Relaxed crystal structures

NaVN2 (R32), relaxed in r2SCAN:
{"group": "R32", "cell": {"a": 8.597, "c": 8.852}, "sites": [["V", "9d", 0.2162, 0, 0], ["N", "9d", 0.8009, 0, 0], ["Na", "9e", 0.7688, 0, 0.5], ["N", "9e", 0.3219, 0, 0.5]]}

NaVN2 (R3), relaxed in r2SCAN:
{"group": "R3", "cell": {"a": 8.78, "c": 8.51}, "sites": [["Na", "9b", 0.0206, 0.5643, 0], ["V", "9b", 0.0124, 0.2157, 0.9469], ["N", "9b", 0.0149, 0.3141, 0.1338], ["N", "9b", 0.1442, 0.6789, 0.5916]]}

NaTaN2 (R3), relaxed in r2SCAN:
{"group": "R3", "cell": {"a": 9.265, "c": 9.064}, "sites": [["Na", "9b", 0.0067, 0.5616, 0], ["Ta", "9b", 0.0147, 0.2211, 0.9467], ["N", "9b", 0.0284, 0.3211, 0.1371], ["N", "9b", 0.1414, 0.6805, 0.5861]]}

NaTaN2 (P-62m), relaxed in r2SCAN:
{"group": "P-62m", "cell": {"a": 8.775, "c": 3.361}, "sites": [["Na", "3f", 0.3927, 0, 0], ["Ta", "3g", 0.7708, 0, 0.5], ["N", "3f", 0.6558, 0, 0], ["N", "3g", 0.2071, 0, 0.5]]}

MgHfN2 (P-6), relaxed in r2SCAN:
{"group": "P-6", "cell": {"a": 8.074, "c": 3.549}, "sites": [["Mg", "3j", 0.0021, 0.2625, 0], ["Hf", "3k", 0.4061, 0.3348, 0.5], ["N", "3j", 0.0192, 0.741, 0], ["N", "3k", 0.4224, 0.0912, 0.5]]}

KTaN2 (R3), relaxed in r2SCAN:
{"group": "R3", "cell": {"a": 9.832, "c": 9.054}, "sites": [["K", "9b", 0.0529, 0.5846, 0.005], ["Ta", "9b", 0.0063, 0.2091, 0.9644], ["N", "9b", 0.0018, 0.3136, 0.145], ["N", "9b", 0.1511, 0.6732, 0.6189]]}

BaTiN2 (R3), relaxed in r2SCAN:
{"group": "R3", "cell": {"a": 9.607, "c": 8.802}, "sites": [["Ba", "9b", 0.0701, 0.5928, 0.005], ["Ti", "9b", 0.0108, 0.2097, 0.9469], ["N", "9b", 0.0198, 0.3158, 0.139], ["N", "9b", 0.1497, 0.6807, 0.5897]]}

KVN2 (R3), relaxed in r2SCAN:
{"group": "R3", "cell": {"a": 9.321, "c": 8.363}, "sites": [["K", "9b", 0.0839, 0.6009, 0.005], ["V", "9b", 0.0055, 0.2047, 0.9554], ["N", "9b", 0.9931, 0.3041, 0.1366], ["N", "9b", 0.1544, 0.6735, 0.6114]]}

NaNbN2 (R3), relaxed in r2SCAN:
{"group": "R3", "cell": {"a": 9.257, "c": 9.059}, "sites": [["Na", "9b", 0.0094, 0.5627, 0], ["Nb", "9b", 0.0148, 0.221, 0.9449], ["N", "9b", 0.0297, 0.3219, 0.1357], ["N", "9b", 0.1404, 0.6806, 0.5845]]}

BaSiN2 (R3), relaxed in r2SCAN:
{"group": "R3", "cell": {"a": 9.118, "c": 8.065}, "sites": [["Ba", "9b", 0.0882, 0.603, 0.005], ["Si", "9b", 0.0054, 0.2036, 0.9524], ["N", "9b", 0.9964, 0.3014, 0.1403], ["N", "9b", 0.1567, 0.674, 0.6059]]}

NaTaN2 (Pna21), relaxed in r2SCAN:
{"group": "Pna2_1", "cell": {"a": 5.944, "b": 7.493, "c": 5.577}, "sites": [["Na", "4a", 0.0726, 0.1213, 0.01], ["Ta", "4a", 0.0666, 0.626, 0.0262], ["N", "4a", 0.0421, 0.5862, 0.3665], ["N", "4a", 0.1184, 0.1679, 0.4509]]}

NaTaN2 (P41212), relaxed in r2SCAN:
{"group": "P4_12_12", "cell": {"a": 5.809, "c": 7.511}, "sites": [["Ta", "4a", 0.1864, 0.1864, 0], ["Na", "4a", 0.7979, 0.7979, 0], ["N", "8b", 0.3603, 0.2749, 0.7911]]}
